Relaxed structures from a DFT study of these cases:
- an O vacancy with added 2 F near the interface of Al2O3 on GaN(0001)
- an O vacancy near the interface of Al2O3 on GaN(0001)

They can include metastable forms and reference structures, such as a clean host or a free molecule. Learned potentials proposed many of the starting structures, and made any amorphous part.

A periodic cell (Al52F2Ga75H4N75O78), relaxed in HSE06:
286
Lattice="11.4785 0 0 -0.4415 11.47 0 -0.3313 -0.3754 23.6772" pbc="T T T"
N 7.858 5.505 0.039
N 0.79 10.097 0.033
N 8.739 2.464 0.112
N 2.523 4.011 0.087
N 10.953 4.795 0.123
N 6.96 8.56 0.149
N 6.538 0.179 0.232
N 0.336 1.695 0.192
N 4.747 6.273 0.162
N 3.903 9.374 0.185
N 1.684 7.069 0.25
N 10.043 7.838 0.283
N 9.151 10.893 0.278
Ga 5.16 1.491 0.673
Ga 2.158 2.2 0.705
Ga 7.354 3.745 0.672
Ga 4.312 4.478 0.749
Ga 2.543 10.634 0.74
Ga 8.3 0.737 0.848
Ga 10.475 3.016 0.765
Ga 1.223 5.252 0.802
Ga 9.575 6.011 0.798
Ga 6.553 6.757 0.767
Ga 3.482 7.58 0.814
Ga 0.341 8.363 0.826
Ga 5.668 9.834 0.823
Ga 10.963 11.344 0.792
Ga 8.683 9.087 0.878
N 5.191 1.449 2.662
N 2.12 2.208 2.673
N 10.51 2.978 2.716
N 7.401 3.735 2.671
N 4.314 4.497 2.711
N 1.235 5.27 2.743
N 9.618 6.02 2.747
N 6.535 6.791 2.727
N 2.547 10.628 2.704
N 10.961 11.38 2.732
N 8.295 0.697 2.773
N 3.444 7.568 2.751
N 0.361 8.336 2.761
N 8.729 9.095 2.799
N 5.654 9.859 2.759
Ga 3.44 0.941 3.34
Ga 5.646 3.222 3.33
Ga 6.514 0.191 3.361
Ga 0.362 1.702 3.353
Ga 8.735 2.491 3.362
Ga 2.557 3.982 3.358
Ga 10.949 4.755 3.381
Ga 7.847 5.504 3.355
Ga 4.769 6.278 3.357
Ga 1.681 7.05 3.392
Ga 10.066 7.808 3.381
Ga 6.964 8.571 3.397
Ga 3.874 9.361 3.368
Ga 0.802 10.118 3.395
Ga 9.188 10.887 3.388
N 6.531 0.183 5.308
N 3.438 0.938 5.299
N 0.366 1.694 5.309
N 8.756 2.473 5.317
N 5.655 3.227 5.291
N 2.557 3.985 5.316
N 10.958 4.751 5.333
N 7.861 5.518 5.307
N 4.771 6.291 5.311
N 1.679 7.045 5.341
N 10.077 7.808 5.329
N 6.981 8.585 5.339
N 3.877 9.356 5.319
N 0.799 10.108 5.337
N 9.204 10.88 5.334
Ga 8.307 0.68 5.94
Ga 5.201 1.449 5.944
Ga 7.42 3.738 5.944
Ga 4.329 4.501 5.93
Ga 6.543 6.794 5.947
Ga 5.649 9.868 5.943
Ga -0.07 -0.081 5.985
Ga 2.121 2.204 5.971
Ga 10.528 2.963 5.965
Ga 1.241 5.259 5.983
Ga 9.626 6.025 5.955
Ga 3.447 7.567 5.955
Ga 0.357 8.325 5.978
Ga 8.761 9.091 5.961
Ga 2.558 10.632 5.968
N -0.047 -0.092 7.942
N 8.322 0.662 7.885
N 5.197 1.448 7.892
N 2.123 2.205 7.932
N 10.55 2.948 7.922
N 7.436 3.736 7.894
N 4.334 4.512 7.876
N 9.629 6.021 7.904
N 6.558 6.808 7.892
N 3.446 7.571 7.911
N 0.361 8.319 7.929
N 8.785 9.087 7.909
N 5.653 9.874 7.885
N 2.552 10.633 7.918
N 1.241 5.255 7.951
Ga 6.546 0.192 8.521
Ga 8.769 2.443 8.504
Ga 5.655 3.234 8.506
Ga 7.868 5.526 8.543
Ga 4.791 6.293 8.501
Ga 6.999 8.614 8.5
Ga 3.887 9.373 8.526
Ga 3.441 0.935 8.581
Ga 0.381 1.671 8.624
Ga 2.595 3.979 8.561
Ga 10.928 4.745 8.565
Ga 1.68 7.054 8.556
Ga 10.084 7.787 8.575
Ga 0.813 10.084 8.61
Ga 9.221 10.875 8.557
N 8.788 2.436 10.43
N 5.664 3.25 10.433
N 4.811 6.324 10.44
N 7.019 8.662 10.428
N 6.544 0.224 10.456
N 3.425 0.935 10.543
N 2.634 3.975 10.518
N 10.898 4.74 10.523
N 7.841 5.528 10.509
N 1.69 7.038 10.534
N 10.088 7.751 10.532
N 3.879 9.384 10.466
N 9.256 10.877 10.501
N 0.389 1.639 10.633
N 0.832 10.023 10.58
Ga 7.447 3.702 10.994
Ga 1.259 5.219 11.034
Ga 3.479 7.572 10.997
Ga 8.323 0.664 11.145
Ga 5.208 1.482 11.099
Ga 10.507 2.93 11.11
Ga 6.548 6.872 11.059
Ga 8.796 9.109 11.075
Ga 5.668 9.916 11.055
Ga 2.156 2.232 11.23
Ga 4.414 4.565 11.159
Ga 0.348 8.245 11.25
Ga 2.565 10.622 11.216
Ga 9.565 6.013 11.264
Ga -0.485 11.276 11.284
F 3.141 5.802 12.547
H 8.405 0.602 12.684
O 7.51 3.235 12.806
O 0.824 5.046 12.817
O 6.559 7.432 12.811
F 3.845 8.009 12.823
O 5.048 1.7 12.928
O 9.073 8.974 12.912
O 5.429 10.055 12.877
O 5.105 4.58 12.955
O 1.898 2.568 13.094
O 10.435 2.932 13.069
O 9.011 6.144 13.118
O -0.237 10.738 13.09
O 2.584 10.903 13.108
O 0.224 7.889 13.17
Al 5.886 3.12 13.57
Al 8.132 7.685 13.648
Al 0.459 3.61 13.795
Al 5.311 8.42 13.822
Al 8.839 2.84 13.885
Al 0.801 6.389 13.943
Al 4.247 10.984 13.87
Al 3.995 5.579 14.088
Al 10.566 9.23 14.052
Al 1.136 11.185 14.303
Al 2.732 2.534 14.676
O 8.646 1.319 14.794
O 2.342 6.223 14.832
O -0.346 5.282 14.88
Al 9.296 5.741 14.905
O 5.006 6.821 14.91
O 6.934 8.602 14.86
O 4.263 9.47 14.947
O 3.871 3.928 15.041
O 5.525 0.46 15.083
O 9.596 7.623 15.105
O 0.387 0.801 15.186
O 6.57 2.962 15.221
O 8.94 4.004 15.161
O 0.699 9.688 15.241
O 9.414 10.227 15.215
O 3.014 0.877 15.26
Al 10.124 0.469 15.407
O 1.215 3.191 15.411
Al 7.015 1.163 15.634
O 7.474 5.918 15.618
Al 7.933 9.616 15.957
Al 6.42 7.271 16.065
Al 7.429 4.211 16.274
Al 4.484 0.862 16.514
Al 2.316 6.518 16.562
Al 4.018 9.172 16.622
O 7.253 11.088 16.581
Al 0.558 1.961 16.667
Al -0.231 5.05 16.661
Al 4.301 4.062 16.774
O 2.512 8.253 16.836
O 10.298 1.383 16.893
Al 0.941 9.184 16.902
O 9.652 5.822 16.972
Al 9.586 7.611 17.03
O 0.677 6.442 17.06
O 7.927 8.255 17.089
O 6.139 1.448 17.241
O 3.807 2.435 17.249
O 5.252 8.009 17.291
O 5.9 4.567 17.376
O 10.739 8.919 17.43
O -0.124 3.525 17.538
O 3.202 5.292 17.478
O 3.941 10.761 17.452
O 8.464 3.805 17.764
Al 9.558 2.473 18.045
Al 7.142 0.371 18.101
O 1.496 1.417 18.125
O 1.534 9.893 18.489
Al 9.028 5.36 18.697
O 8.476 1.204 18.784
Al 3.273 2.347 18.95
O 9.684 7.239 19.001
Al 5.046 7.686 19.033
Al 10.252 9.312 19.12
Al 1.511 0.006 19.228
Al 5.874 4.656 19.22
O 5.883 10.79 19.248
O 2.103 3.696 19.34
Al 4.063 10.663 19.346
O -0.649 11.031 19.323
Al 0.279 3.48 19.41
Al 2.908 5.342 19.402
O 3.725 8.822 19.407
O 8.662 10.131 19.361
O 10.546 2.198 19.538
O 10.674 4.967 19.459
O 4.639 6.029 19.456
O 1.669 6.664 19.511
O 3.381 0.632 19.587
Al 9.841 0.508 19.691
O 4.779 3.292 19.664
O 7.522 5.206 19.713
Al 1.924 8.466 19.655
Al -0.207 6.677 19.796
O 6.466 8.102 19.919
Al 7.093 9.686 19.862
O 0.1 8.517 20.075
O 1.567 -0.254 21.142
O 6.72 2.111 21.347
O 0.529 3.643 21.319
O 3.038 5.134 21.314
O 3.956 10.636 21.311
O 9.297 0.631 21.421
O 5.796 4.778 21.53
O 10.771 6.33 21.548
O 2.026 8.682 21.47
O 3.395 2.296 21.559
Al 5.225 2.953 21.561
O 8.954 3.866 21.591
O 7.227 9.754 21.63
Al 3.156 0.471 21.68
Al 7.594 5.134 21.658
O 8.007 6.928 21.721
O 4.816 7.658 21.75
O 10.016 9.271 21.738
Al 0.463 9.61 21.763
Al 8.334 2.143 21.902
Al 2.227 3.65 21.88
Al 10.597 4.537 21.917
Al 6.616 8.071 21.886
Al 4.472 5.908 21.974
Al 3.652 9.02 22.008
Al 9.618 7.532 22.134
Al 8.748 10.477 22.138
H -0.014 1.299 22.85
H 6.243 -0.227 22.89
H 1.348 6.718 22.909
N 3.091 0.519 23.653
N 5.257 2.873 23.654
